Relaxed structures: I4/mcm Cr5B3(101) on Pm-3m NiAl(110)

3 cells of Cr5B3(101) on 8 of NiAl(110), with [13-1] along [1-11]; the film is strained by +1.8% and −0.3% in the plane and −0.2% along its normal. The learned potential PET-MAD placed the film on the substrate, for up to three pairs of terminations. DFT then relaxed up to 6 Å on each side of the interface, with the rest of the substrate held and the rest of the film rigid, and the same atoms of each slab alone.

The interface (48 Al, 45 B, 75 Cr and 48 Ni atoms), relaxed in r2SCAN+rVV10:
216
Lattice="5.7145 8.0815 0 -5.7145 8.0815 0 0 0 35.84" pbc="T T F"
Al -1.429 4.044 6.51
Al 1.428 4.044 6.51
Al -4.286 8.085 6.51
Al -1.429 8.085 6.51
Al 1.428 8.085 6.51
Al 4.285 8.085 6.51
Al -1.429 12.126 6.51
Al 1.428 12.126 6.51
Ni 0 2.023 6.648
Ni -2.857 6.063 6.648
Ni 0 6.063 6.648
Ni 2.857 6.063 6.648
Ni -2.857 10.104 6.648
Ni 0 10.104 6.648
Ni 2.857 10.104 6.648
Ni 0 14.145 6.648
Al -1.429 2.02 8.571
Al 1.428 2.02 8.571
Ni -2.858 4.04 8.625
Ni -0.001 4.04 8.625
Ni 2.856 4.04 8.625
Al -4.287 6.061 8.571
Al -1.429 6.061 8.571
Al 1.428 6.061 8.571
Al 4.285 6.061 8.571
Ni -2.858 8.081 8.625
Ni -0.001 8.081 8.625
Ni 2.856 8.081 8.625
Ni 5.714 8.081 8.625
Al -1.429 10.102 8.571
Al 1.428 10.102 8.571
Ni -0.001 12.122 8.625
Ni 0 2.02 10.594
Al -1.429 4.041 10.602
Al 1.428 4.041 10.602
Ni -2.857 6.061 10.594
Ni 0 6.061 10.594
Ni 2.857 6.061 10.594
Al -4.286 8.082 10.602
Al -1.429 8.082 10.602
Al 1.428 8.082 10.602
Al 4.285 8.082 10.602
Ni -2.857 10.102 10.594
Ni 0 10.102 10.594
Ni 2.857 10.102 10.594
Al -1.429 12.122 10.602
Al 1.428 12.122 10.602
Ni 0 14.143 10.594
Al 1.41 2.02 12.592
Ni 0.002 4.028 12.621
Ni -2.861 4.068 12.637
Al -4.283 6.066 12.592
Al -1.396 6.055 12.608
Al 1.437 6.058 12.638
Al 4.247 6.065 12.582
Ni -2.827 8.067 12.589
Ni 0.047 8.072 12.627
Ni 2.839 8.1 12.614
Ni 5.672 8.097 12.579
Al -1.373 10.1 12.594
Al 4.255 10.121 12.639
Ni -2.839 12.11 12.616
Ni -0.007 12.141 12.627
Al 1.441 10.115 12.655
Al -4.31 8.078 14.514
Ni -2.805 10.072 14.48
Ni -0.081 14.156 14.504
Al 1.509 4.061 14.599
Ni -2.811 6.041 14.6
Al -1.395 8.058 14.603
Al 4.294 8.115 14.626
Al 1.374 12.093 14.633
Ni -0.053 2.054 14.667
Al -1.416 4.052 14.659
Ni 0.019 6.062 14.69
Ni 2.896 6.105 14.681
Al 1.439 8.118 14.702
Ni 0.022 10.098 14.724
Al -1.422 12.124 14.71
Ni 2.857 10.112 14.804
Al -4.197 10.059 16.413
Al 1.361 14.117 16.372
Ni 0.196 4.046 16.546
Ni -2.925 7.967 16.484
Al 1.372 6.288 16.617
Ni -5.642 8.135 16.58
Al -1.583 10.147 16.554
Ni 2.766 12.173 16.567
Ni 3.105 8.029 16.716
Al -1.297 14.009 16.716
Al -1.476 5.987 16.84
Ni -0.36 8.117 16.836
Al -1.323 2.179 16.914
Ni 2.812 4.144 16.906
Al 1.435 9.948 16.874
Ni 0.058 11.904 17.025
B -4.28 7.447 18.045
B 1.307 4.726 18.112
B 3.075 9.093 18.4
Cr -2.929 9.095 18.614
Cr 1.162 2.742 18.688
Cr 2.772 6.275 18.732
Cr 1.243 8.038 18.652
Cr 1.239 13.43 18.68
Cr 5.008 7.194 18.848
Cr -0.681 9.825 18.828
Cr 2.773 11.561 18.787
Cr -0.761 4.41 18.858
B -5.006 8.75 19.006
B 0.656 11.427 19.039
B 0.655 6.028 19.068
Cr -1.106 7.16 19.409
Cr -1.136 12.57 19.417
Cr -1.09 1.764 19.552
B -2.483 5.381 19.82
B -2.457 10.799 19.829
B 3.246 8.1 19.879
Cr 1.828 4.461 20.148
Cr -3.866 7.16 20.1
Cr 1.861 9.855 20.101
B 0.037 8.673 20.381
B 0.017 14.067 20.384
B 0.026 3.311 20.454
Cr 1.418 7.127 20.872
Cr -4.267 9.837 20.884
Cr -0.285 10.764 20.947
Cr 1.432 12.534 20.874
Cr -0.316 5.385 20.964
Cr 5.455 8.074 20.959
Cr 3.675 6.298 21.117
Cr -2.033 8.994 21.104
Cr -2.035 3.594 21.152
B -0.618 7.437 21.497
B -0.616 12.822 21.5
B -0.589 2.047 21.563
Cr -2.435 6.308 21.834
Cr -2.429 11.696 21.834
Cr 3.276 9 21.872
B 1.919 5.382 22.18
B -3.802 8.07 22.157
B 1.902 10.76 22.166
Cr 0.536 3.619 22.496
Cr 0.53 8.994 22.47
Cr 0.532 14.373 22.471
B -1.291 4.754 22.792
B 4.427 7.441 22.782
B -1.293 10.135 22.777
Cr 0.141 0.908 23.234
Cr 0.13 6.31 23.227
Cr 0.132 11.687 23.222
Cr -1.604 2.687 23.345
Cr -1.604 8.075 23.345
Cr -1.604 13.463 23.345
Cr 2.373 7.153 23.462
Cr -3.341 9.847 23.462
Cr 2.373 12.541 23.462
B -1.917 6.016 23.904
B 3.798 8.71 23.904
B -1.917 11.404 23.904
Cr 1.959 4.454 24.204
Cr -3.756 7.148 24.204
Cr 1.959 9.842 24.204
B 0.605 2.68 24.531
B 0.605 8.068 24.531
B 0.605 13.456 24.531
Cr -0.751 4.46 24.839
Cr 4.964 7.154 24.839
Cr -0.751 9.848 24.839
B 3.104 6.017 25.129
B -2.61 8.711 25.129
B 3.104 11.405 25.129
Cr -1.174 1.773 25.578
Cr -1.174 7.161 25.578
Cr -1.174 12.548 25.578
Cr -2.921 5.39 25.688
Cr 2.794 8.084 25.688
Cr -2.921 10.778 25.688
Cr 1.071 6.297 25.838
Cr -4.644 8.991 25.838
Cr 1.071 11.685 25.838
B 2.488 4.756 26.275
B -3.226 7.45 26.275
B 2.488 10.144 26.275
Cr 0.673 3.609 26.555
Cr 0.673 8.997 26.555
Cr 0.673 14.384 26.555
B -0.658 5.41 26.892
B 5.056 8.104 26.892
B -0.658 10.798 26.892
Cr -2 3.655 27.121
Cr 3.714 6.349 27.121
Cr -2 9.042 27.121
B 1.785 7.426 27.499
B -3.93 10.119 27.499
B 1.785 12.813 27.499
Cr -2.47 6.275 27.923
Cr 3.244 8.969 27.923
Cr -2.47 11.663 27.923
Cr -0.261 1.803 28.152
Cr 1.579 5.381 28.204
Cr -0.261 7.19 28.152
Cr -4.136 8.075 28.204
Cr 1.579 10.769 28.204
Cr -0.261 12.578 28.152
B 1.195 3.291 28.653
B 1.195 8.679 28.653
B 1.195 14.067 28.653
Cr -0.695 4.32 28.767
Cr -0.695 9.708 28.767
Cr -0.695 15.096 28.767
B 3.661 5.377 29.035
B -2.053 8.071 29.035
B 3.661 10.765 29.035
Cr 2.511 7.077 29.369
Cr -3.204 9.77 29.369
Cr 2.511 12.464 29.369

The strained slab of I4/mcm Cr5B3(101) alone (45 B and 75 Cr atoms), relaxed in r2SCAN+rVV10:
120
Lattice="5.7145 8.0815 0 -5.7145 8.0815 0 0 0 25.6" pbc="T T F"
B 1.321 4.838 7.155
B -4.443 7.486 7.153
B 3.138 8.882 7.443
Cr 1.336 2.818 7.728
Cr 1.195 8.182 7.723
Cr 1.282 13.538 7.713
Cr 2.771 6.337 7.755
Cr -2.845 8.807 7.846
Cr 2.827 11.349 7.78
B 0.614 6.155 7.923
Cr 5.042 7.223 7.918
Cr -0.692 9.873 7.94
Cr -0.645 4.445 7.96
B -5.01 8.838 7.967
B 0.675 11.51 8.086
Cr -1.079 1.762 8.522
Cr -1.203 7.151 8.546
Cr -1.141 12.596 8.525
B -2.483 5.311 8.802
B -2.438 10.777 8.845
B 3.265 8.08 8.973
Cr 1.904 9.887 9.135
Cr 1.895 4.485 9.153
Cr -3.824 7.122 9.17
B 0.024 8.68 9.444
B 0.04 14.065 9.428
B 0.086 3.292 9.465
Cr 1.427 7.155 9.888
Cr -4.228 9.846 9.901
Cr 1.469 12.539 9.891
Cr -0.242 5.369 9.991
Cr 5.493 8.073 10.009
Cr -0.259 10.76 9.983
Cr -2.011 3.589 10.147
Cr 3.692 6.302 10.16
Cr -2.031 8.99 10.18
B -0.563 2.046 10.575
B -0.6 7.426 10.561
B -0.581 12.824 10.553
Cr -2.416 6.287 10.881
Cr 3.316 9.008 10.918
Cr -2.41 11.702 10.886
B 1.936 5.389 11.211
B -3.783 8.07 11.217
B 1.934 10.767 11.207
Cr 0.558 3.614 11.526
Cr 0.548 8.999 11.516
Cr 0.556 14.379 11.514
B -1.26 4.751 11.817
B 4.456 7.446 11.825
B -1.264 10.148 11.822
Cr 0.169 0.916 12.277
Cr 0.16 6.305 12.275
Cr 0.164 11.696 12.264
Cr -1.574 2.689 12.386
Cr -1.574 8.077 12.386
Cr -1.574 13.465 12.386
Cr 2.403 7.155 12.503
Cr -3.311 9.849 12.503
Cr 2.403 12.543 12.503
B -1.887 6.018 12.945
B 3.828 8.712 12.945
B -1.887 11.406 12.945
Cr 1.989 4.456 13.246
Cr -3.726 7.15 13.246
Cr 1.989 9.844 13.246
B 0.635 2.682 13.572
B 0.635 8.07 13.572
B 0.635 13.458 13.572
Cr -0.721 4.462 13.88
Cr 4.994 7.156 13.88
Cr -0.721 9.85 13.88
B 3.134 6.019 14.17
B -2.58 8.713 14.17
B 3.134 11.406 14.17
Cr -1.144 1.775 14.619
Cr -1.144 7.163 14.619
Cr -1.144 12.55 14.619
Cr -2.891 5.392 14.729
Cr 2.824 8.086 14.729
Cr -2.891 10.78 14.729
Cr 1.1 6.299 14.879
Cr -4.614 8.993 14.879
Cr 1.1 11.687 14.879
B 2.518 4.758 15.316
B -3.196 7.452 15.316
B 2.518 10.145 15.316
Cr 0.703 3.611 15.597
Cr 0.703 8.999 15.597
Cr 0.703 14.386 15.597
B -0.628 5.412 15.933
B 5.086 8.106 15.933
B -0.629 10.8 15.933
Cr -1.97 3.657 16.162
Cr 3.744 6.35 16.162
Cr -1.97 9.044 16.162
B 1.815 7.427 16.54
B -3.9 10.121 16.54
B 1.815 12.815 16.54
Cr -2.44 6.277 16.965
Cr 3.274 8.971 16.965
Cr -2.44 11.665 16.965
Cr -0.231 1.805 17.194
Cr 1.609 5.383 17.245
Cr -0.231 7.192 17.194
Cr -4.106 8.077 17.245
Cr 1.609 10.771 17.245
Cr -0.231 12.58 17.194
B 1.225 3.293 17.694
B 1.225 8.681 17.694
B 1.225 14.068 17.694
Cr -0.665 4.322 17.808
Cr -0.665 9.71 17.808
Cr -0.665 15.098 17.808
B 3.691 5.379 18.076
B -2.023 8.073 18.076
B 3.691 10.767 18.076
Cr 2.541 7.078 18.41
Cr -3.174 9.772 18.41
Cr 2.541 12.466 18.41

The interface (48 Al, 45 B, 75 Cr and 48 Ni atoms), relaxed in r2SCAN+rVV10:
216
Lattice="5.7145 8.0815 0 -5.7145 8.0815 0 0 0 35.84" pbc="T T F"
Al -1.429 4.044 6.536
Al 1.428 4.044 6.536
Al -4.286 8.085 6.536
Al -1.429 8.085 6.536
Al 1.428 8.085 6.536
Al 4.285 8.085 6.536
Al -1.429 12.126 6.536
Al 1.428 12.126 6.536
Ni 0 2.023 6.674
Ni -2.857 6.063 6.674
Ni 0 6.063 6.674
Ni 2.857 6.063 6.674
Ni -2.857 10.104 6.674
Ni 0 10.104 6.674
Ni 2.857 10.104 6.674
Ni 0 14.145 6.674
Al -1.429 2.02 8.596
Al 1.428 2.02 8.596
Al -4.287 6.061 8.596
Al -1.429 6.061 8.596
Al 1.428 6.061 8.596
Al 4.285 6.061 8.596
Al -1.429 10.102 8.596
Al 1.428 10.102 8.596
Ni -2.858 4.04 8.651
Ni -0.001 4.04 8.651
Ni 2.856 4.04 8.651
Ni -2.858 8.081 8.651
Ni -0.001 8.081 8.651
Ni 2.856 8.081 8.651
Ni 5.714 8.081 8.651
Ni -0.001 12.122 8.651
Ni 0 2.02 10.619
Al -1.429 4.041 10.628
Al 1.428 4.041 10.628
Ni -2.857 6.061 10.619
Ni 0 6.061 10.619
Ni 2.857 6.061 10.619
Al -4.286 8.082 10.628
Al -1.429 8.082 10.628
Al 1.428 8.082 10.628
Al 4.285 8.082 10.628
Ni -2.857 10.102 10.619
Ni 0 10.102 10.619
Ni 2.857 10.102 10.619
Al -1.429 12.122 10.628
Al 1.428 12.122 10.628
Ni 0 14.143 10.619
Ni -2.82 12.129 12.548
Al -1.428 2.028 12.639
Ni 0.03 4.032 12.63
Al -1.433 6.033 12.603
Al 1.469 6.093 12.625
Ni -2.832 8.035 12.604
Ni -0.018 8.08 12.634
Al -4.233 10.086 12.624
Ni -0.071 12.167 12.613
Al 1.418 14.125 12.65
Al 4.237 6.108 12.68
Ni 2.824 8.137 12.694
Ni 5.71 8.081 12.651
Al -1.445 10.097 12.69
Al 1.368 10.126 12.669
Ni 2.857 12.103 12.751
Al 1.542 4.071 14.49
Ni 0.021 6.117 14.515
Ni 0.092 1.967 14.576
Ni -2.762 6.018 14.647
Al -4.194 8.04 14.566
Ni 2.84 10.13 14.646
Al 1.247 12.116 14.593
Al -1.185 4.033 14.736
Al -1.44 8.061 14.685
Al 4.262 8.127 14.704
Al 1.363 8.162 14.683
Al -1.487 12.188 14.664
Ni -0.098 14.197 14.704
Ni 2.773 6.174 14.848
Ni -2.85 10.105 14.826
Ni -0.214 10.122 14.858
Ni 2.82 12.094 16.232
Ni -5.454 8.22 16.515
Al 1.272 2.53 16.577
Al 0.881 5.42 16.594
Al 1.402 14.118 16.561
Ni 2.971 4.354 16.713
Ni -0.015 7.7 16.669
Ni -2.851 8.065 16.673
Ni 2.728 8.176 16.682
Al 4.203 10.027 16.691
Al 1.302 10.138 16.703
Ni -0.124 12.176 16.729
Al 4.414 6.334 16.954
Al -1.772 5.999 17.126
Al -1.621 10.201 17.218
Ni -0.788 3.937 17.688
Cr 2.189 6.655 18.333
Cr 2.206 12.079 18.339
B 0.371 13.247 18.405
B 0.241 2.368 18.482
B 0.422 7.876 18.535
Cr -3.794 9.16 18.5
Cr 5.362 8.425 18.766
Cr 1.765 3.878 18.896
Cr 0.133 5.812 19.011
Cr -3.956 6.775 19.015
Cr 0.194 11.156 19.017
Cr 1.858 9.34 19.094
Cr -1.692 12.838 19.136
Cr -1.63 7.566 19.214
Cr 3.97 10.256 19.301
B -0.299 14.486 19.448
B -0.264 9.149 19.471
B -0.252 3.713 19.584
Cr -2.132 4.868 19.869
Cr 3.536 7.477 19.919
Cr -2.122 10.222 19.887
B 2.225 5.671 20.215
B 2.209 11.16 20.296
B -3.351 8.426 20.362
Cr 0.862 2.082 20.528
Cr 0.847 12.945 20.513
Cr 0.864 7.543 20.584
B -0.943 6.389 20.825
B 4.754 9.046 20.811
B -0.948 11.759 20.802
Cr -5.268 7.527 21.205
Cr 0.455 4.833 21.262
Cr 0.445 10.21 21.287
Cr -1.257 3.06 21.41
Cr -1.259 8.455 21.379
Cr -1.252 13.818 21.356
Cr 2.71 3.965 21.499
Cr -2.996 6.667 21.513
Cr 2.703 9.364 21.543
B -1.575 5.121 21.939
B 4.137 7.801 21.938
B -1.584 10.506 21.937
Cr 2.297 6.67 22.255
Cr -3.431 9.381 22.283
Cr 2.292 12.082 22.263
B 0.921 13.849 22.549
B 0.925 3.06 22.552
B 0.933 8.45 22.583
Cr -0.454 1.297 22.885
Cr -0.444 6.681 22.895
Cr -0.444 12.072 22.877
B 3.442 5.115 23.182
B -2.274 7.812 23.19
B 3.435 10.51 23.201
Cr -0.846 3.978 23.636
Cr -0.846 9.365 23.636
Cr -0.846 14.753 23.636
Cr -2.582 5.753 23.752
Cr 3.132 8.447 23.752
Cr -2.582 11.141 23.752
Cr 1.395 4.831 23.869
Cr -4.319 7.525 23.869
Cr 1.395 10.219 23.869
B 2.819 6.388 24.311
B -2.895 9.082 24.311
B 2.819 11.776 24.311
Cr 0.986 2.136 24.602
Cr 0.986 7.524 24.602
Cr 0.986 12.911 24.602
B -0.372 5.748 24.931
B 5.342 8.442 24.931
B -0.372 11.136 24.931
Cr -1.731 7.528 25.253
Cr 3.983 10.222 25.253
Cr -1.732 12.915 25.253
B 2.13 3.698 25.542
B -3.584 6.392 25.542
B 2.13 9.086 25.542
Cr -2.146 4.838 25.981
Cr 3.568 7.532 25.981
Cr -2.146 10.226 25.981
Cr 1.801 5.751 26.106
Cr -3.913 8.445 26.106
Cr 1.801 11.139 26.106
Cr 0.104 3.997 26.251
Cr 0.104 9.384 26.251
Cr 0.104 14.772 26.251
B 1.504 2.439 26.654
B 1.504 7.827 26.654
B 1.504 13.215 26.654
Cr -0.301 1.292 26.938
Cr -0.301 6.68 26.938
Cr -0.3 12.067 26.938
B -1.637 3.074 27.308
B 4.077 5.768 27.308
B -1.637 8.462 27.308
Cr 2.706 4.013 27.577
Cr -3.008 6.707 27.577
Cr 2.706 9.4 27.577
B 0.863 5.086 28.066
B -4.852 7.78 28.066
B 0.863 10.474 28.066
Cr 2.241 6.713 28.247
Cr -3.474 9.407 28.247
Cr 2.241 12.1 28.247
Cr 0.534 2.997 28.532
Cr -1.198 4.87 28.488
Cr 4.516 7.564 28.488
Cr 0.534 8.385 28.532
Cr -1.199 10.257 28.488
Cr 0.534 13.772 28.532
B 0.2 0.98 29.005
B 0.2 6.368 29.005
B 0.2 11.756 29.005
Cr -1.645 7.333 29.179
Cr 4.069 10.027 29.179
Cr -1.645 12.721 29.179
B -2.934 5.64 29.343
B 2.781 8.333 29.343
B -2.934 11.027 29.343

The strained slab of I4/mcm Cr5B3(101) alone (45 B and 75 Cr atoms), relaxed in r2SCAN+rVV10:
120
Lattice="5.7145 8.0815 0 -5.7145 8.0815 0 0 0 24" pbc="T T F"
Cr 2.164 6.707 6.503
Cr -3.55 9.401 6.503
Cr 2.164 12.095 6.503
B 0.368 2.437 6.57
B 0.368 7.825 6.57
B 0.368 13.212 6.57
Cr 0.198 0.406 7.206
Cr 1.808 3.911 7.221
Cr 0.198 5.793 7.206
Cr -3.906 6.605 7.221
Cr 1.808 9.299 7.221
Cr 0.198 11.181 7.206
B -0.358 3.756 7.389
Cr -1.697 7.483 7.397
B -0.358 9.144 7.389
Cr 4.018 10.177 7.397
Cr -1.697 12.87 7.397
B -0.358 14.532 7.389
Cr -2.184 4.823 8.003
Cr 3.53 7.517 8.003
Cr -2.184 10.211 8.003
B 2.227 5.74 8.392
B -3.488 8.434 8.392
B 2.227 11.128 8.392
Cr 0.85 2.153 8.692
Cr 0.849 7.541 8.692
Cr 0.849 12.929 8.692
B -0.954 6.359 8.953
B 4.76 9.053 8.953
B -0.954 11.747 8.953
Cr 0.446 4.811 9.383
Cr -5.268 7.505 9.383
Cr 0.446 10.199 9.383
Cr -1.242 3.056 9.489
Cr -1.242 8.444 9.489
Cr -1.242 13.831 9.489
Cr 2.705 3.977 9.655
Cr -3.01 6.67 9.655
Cr 2.705 9.364 9.655
B -1.581 5.108 10.061
B 4.134 7.802 10.061
B -1.581 10.496 10.061
Cr 2.3 6.683 10.395
Cr -3.415 9.376 10.395
Cr 2.3 12.07 10.395
B 0.934 3.058 10.708
B 0.934 8.446 10.708
B 0.934 13.833 10.708
Cr -0.443 1.291 11.013
Cr -0.443 6.679 11.013
Cr -0.443 12.066 11.013
B 3.449 5.123 11.318
B -2.265 7.817 11.318
B 3.449 10.511 11.318
Cr -0.841 3.977 11.767
Cr -0.84 9.364 11.767
Cr -0.841 14.752 11.767
Cr -2.577 5.752 11.882
Cr 3.138 8.446 11.882
Cr -2.577 11.14 11.882
Cr 1.4 4.83 11.999
Cr -4.314 7.524 11.999
Cr 1.4 10.218 11.999
B 2.825 6.387 12.441
B -2.89 9.081 12.441
B 2.825 11.775 12.441
Cr 0.991 2.135 12.733
Cr 0.991 7.523 12.733
Cr 0.991 12.911 12.733
B -0.367 5.747 13.062
B 5.348 8.441 13.062
B -0.367 11.135 13.062
Cr -1.726 7.527 13.384
Cr 3.988 10.221 13.384
Cr -1.726 12.915 13.384
B 2.136 3.697 13.673
B -3.579 6.391 13.673
B 2.136 9.085 13.673
Cr -2.141 4.837 14.111
Cr 3.573 7.531 14.111
Cr -2.141 10.225 14.111
Cr 1.806 5.75 14.237
Cr -3.908 8.444 14.237
Cr 1.806 11.138 14.237
Cr 0.109 3.996 14.382
Cr 0.109 9.383 14.382
Cr 0.109 14.771 14.382
B 1.509 2.439 14.784
B 1.509 7.826 14.784
B 1.509 13.214 14.784
Cr -0.295 1.291 15.069
Cr -0.295 6.679 15.069
Cr -0.295 12.067 15.069
B -1.632 3.073 15.438
B -1.632 8.461 15.438
B -1.632 13.849 15.438
Cr 2.712 4.012 15.708
Cr -3.003 6.706 15.708
Cr 2.712 9.399 15.708
B 0.868 5.085 16.197
B -4.847 7.779 16.197
B 0.868 10.473 16.197
Cr 2.246 6.712 16.378
Cr -3.469 9.406 16.378
Cr 2.246 12.1 16.378
Cr -1.193 4.869 16.618
Cr 4.521 7.563 16.618
Cr -1.193 10.256 16.618
Cr 0.539 2.996 16.662
Cr 0.539 8.384 16.662
Cr 0.539 13.771 16.662
B 0.205 0.98 17.136
B 0.205 6.367 17.136
B 0.205 11.755 17.136
Cr -1.64 7.333 17.309
Cr 4.075 10.026 17.309
Cr -1.64 12.72 17.309
B -2.929 5.639 17.474
B 2.786 8.332 17.474
B -2.929 11.026 17.474

The interface (48 Al, 45 B, 75 Cr and 48 Ni atoms), relaxed in r2SCAN+rVV10:
216
Lattice="5.7145 8.0815 0 -5.7145 8.0815 0 0 0 35.84" pbc="T T F"
Al -1.429 4.044 6.561
Al 1.428 4.044 6.561
Al -4.286 8.085 6.561
Al -1.429 8.085 6.561
Al 1.428 8.085 6.561
Al 4.285 8.085 6.561
Al -1.429 12.126 6.561
Al 1.428 12.126 6.561
Ni 0 2.023 6.699
Ni -2.857 6.063 6.699
Ni 0 6.063 6.699
Ni 2.857 6.063 6.699
Ni -2.857 10.104 6.699
Ni 0 10.104 6.699
Ni 2.857 10.104 6.699
Ni 0 14.145 6.699
Al -1.429 2.02 8.622
Al 1.428 2.02 8.622
Al -4.287 6.061 8.622
Al -1.429 6.061 8.622
Al 1.428 6.061 8.622
Al 4.285 6.061 8.622
Al -1.429 10.102 8.622
Al 1.428 10.102 8.622
Ni -2.858 4.04 8.676
Ni -0.001 4.04 8.676
Ni 2.856 4.04 8.676
Ni -2.858 8.081 8.676
Ni -0.001 8.081 8.676
Ni 2.856 8.081 8.676
Ni 5.714 8.081 8.676
Ni -0.001 12.122 8.676
Ni 0 2.02 10.645
Ni -2.857 6.061 10.645
Ni 0 6.061 10.645
Ni 2.857 6.061 10.645
Ni -2.857 10.102 10.645
Ni 0 10.102 10.645
Ni 2.857 10.102 10.645
Ni 0 14.143 10.645
Al -1.429 4.041 10.653
Al 1.428 4.041 10.653
Al -4.286 8.082 10.653
Al -1.429 8.082 10.653
Al 1.428 8.082 10.653
Al 4.285 8.082 10.653
Al -1.429 12.122 10.653
Al 1.428 12.122 10.653
Ni -2.835 4.022 12.631
Al -4.251 6.053 12.637
Al 1.402 10.084 12.639
Ni -0.04 12.124 12.618
Ni 0.033 4.025 12.711
Ni 2.838 4.068 12.684
Al -1.434 6.049 12.656
Al 1.414 6.058 12.676
Al 4.283 6.069 12.679
Ni -5.68 8.067 12.695
Ni -2.86 8.069 12.673
Ni -0.014 8.065 12.674
Ni 2.852 8.068 12.685
Al -4.265 10.098 12.672
Al -1.436 10.105 12.675
Al 4.301 10.077 12.665
Al 1.384 12.097 14.524
Al -1.429 4.009 14.629
Ni 2.787 10.069 14.633
Ni 0.114 14.132 14.614
Ni 0.074 1.963 14.695
Ni -2.833 6.037 14.735
Ni -0.061 6.063 14.695
Ni 2.801 6.056 14.715
Al -1.451 8.086 14.653
Al 1.401 8.064 14.687
Al 4.304 8.088 14.685
Ni -2.851 10.127 14.707
Al -1.438 12.136 14.672
Al 1.392 4.032 14.823
Al -4.259 8.058 14.769
Ni -0.013 10.089 14.754
Al 4.174 10.179 16.494
Ni 2.656 12.115 16.456
Al -1.243 14.198 16.474
Ni 0.127 12.12 16.633
Al 1.317 6.107 16.703
Ni -2.686 7.793 16.721
Ni 2.856 7.989 16.7
Ni -0.146 8.08 16.658
Ni 2.921 4.282 16.819
Al -1.351 5.628 16.829
Al -4.089 10.021 16.761
Al 1.438 9.964 16.76
Al -1.373 10.276 16.751
Al -4.288 6.087 16.858
Ni -0.106 0.184 16.97
Ni 0.353 3.701 17.806
B -0.984 12.699 18.184
B -0.604 1.847 18.327
B -0.925 7.273 18.264
B -4.184 7.862 18.446
Cr -2.176 3.528 18.534
B 1.615 5.125 18.629
Cr 3.331 6.315 18.553
Cr -2.294 8.995 18.622
B 1.688 10.608 18.792
Cr -2.691 6.355 19.113
Cr 1.282 7.276 19.098
Cr 3.115 9.095 19.076
Cr 1.281 12.611 19.062
Cr -2.677 11.683 19.196
Cr -4.333 9.908 19.313
Cr -0.406 5.51 19.421
Cr -0.383 10.897 19.365
Cr 5.325 8.162 19.495
B 0.97 14.655 19.621
B 1.031 9.303 19.705
B 1.012 3.911 19.764
Cr -0.812 8.202 20.14
Cr -0.841 13.556 20.105
Cr -0.807 2.799 20.171
B -2.203 4.589 20.422
B 3.527 7.296 20.443
B -2.176 9.967 20.495
Cr 2.145 5.483 20.716
Cr -3.566 8.103 20.688
Cr 2.147 10.881 20.768
B 0.352 6.634 21.026
B 0.348 12.022 21.008
B 0.345 1.217 21.087
Cr 1.747 8.179 21.43
Cr 1.736 13.561 21.429
Cr 1.735 2.794 21.498
Cr 0.025 4.573 21.61
Cr 0.039 9.956 21.597
Cr 0.04 15.316 21.602
Cr -1.708 6.329 21.714
Cr 3.991 9.034 21.729
Cr -1.703 11.717 21.715
B -0.289 2.497 22.19
B -0.282 7.888 22.17
B -0.29 13.268 22.155
Cr -2.127 3.641 22.471
Cr 3.586 6.33 22.464
Cr -2.135 9.011 22.469
B 2.228 4.559 22.773
B -3.493 7.233 22.764
B 2.216 9.935 22.782
Cr 0.855 6.327 23.094
Cr -4.857 9.011 23.109
Cr 0.857 11.717 23.091
B -0.988 5.195 23.405
B 4.727 7.889 23.405
B -0.988 10.583 23.405
Cr 0.441 3.641 23.846
Cr 0.441 9.028 23.846
Cr 0.441 14.416 23.846
Cr -1.298 1.864 23.963
Cr -1.298 7.252 23.963
Cr -1.298 12.64 23.963
Cr -3.033 5.478 24.079
Cr 2.682 8.172 24.079
Cr -3.033 10.866 24.079
B -1.605 3.922 24.523
B 4.109 6.616 24.523
B -1.605 9.31 24.523
Cr 2.278 5.481 24.816
Cr -3.437 8.175 24.816
Cr 2.278 10.869 24.816
B 0.921 1.868 25.134
B 0.921 7.256 25.134
B 0.921 12.643 25.134
Cr -0.448 5.485 25.458
Cr 5.266 8.179 25.458
Cr -0.448 10.873 25.458
B -2.29 6.605 25.772
B 3.424 9.299 25.772
B -2.29 11.993 25.772
Cr -0.852 2.774 26.183
Cr -0.852 8.161 26.183
Cr -0.852 13.549 26.183
Cr -2.603 4.555 26.357
Cr 3.111 7.249 26.357
Cr -2.603 9.943 26.357
Cr 1.401 3.612 26.459
Cr -4.313 6.306 26.459
Cr 1.401 9 26.459
B 2.807 5.172 26.873
B -2.907 7.866 26.873
B 2.807 10.56 26.873
Cr 0.984 6.334 27.136
Cr -4.731 9.027 27.136
Cr 0.984 11.721 27.136
B -0.39 4.532 27.452
B -0.39 9.92 27.452
B -0.39 15.307 27.452
Cr -1.686 6.335 27.829
Cr 4.029 9.029 27.829
Cr -1.686 11.722 27.829
B -3.551 5.233 28.341
B 2.163 7.927 28.341
B -3.551 10.621 28.341
Cr -2.175 3.612 28.446
Cr 3.539 6.306 28.446
Cr -2.175 9 28.446
Cr 0.036 2.678 28.612
Cr 1.631 4.608 28.617
Cr -4.083 7.302 28.617
Cr 0.036 8.065 28.612
Cr 1.631 9.996 28.617
Cr 0.036 13.453 28.612
B 1.495 6.614 29.228
B -4.22 9.308 29.228
B 1.495 12.002 29.228
Cr -0.314 5.524 29.32
Cr 5.401 8.218 29.32
Cr -0.314 10.911 29.32
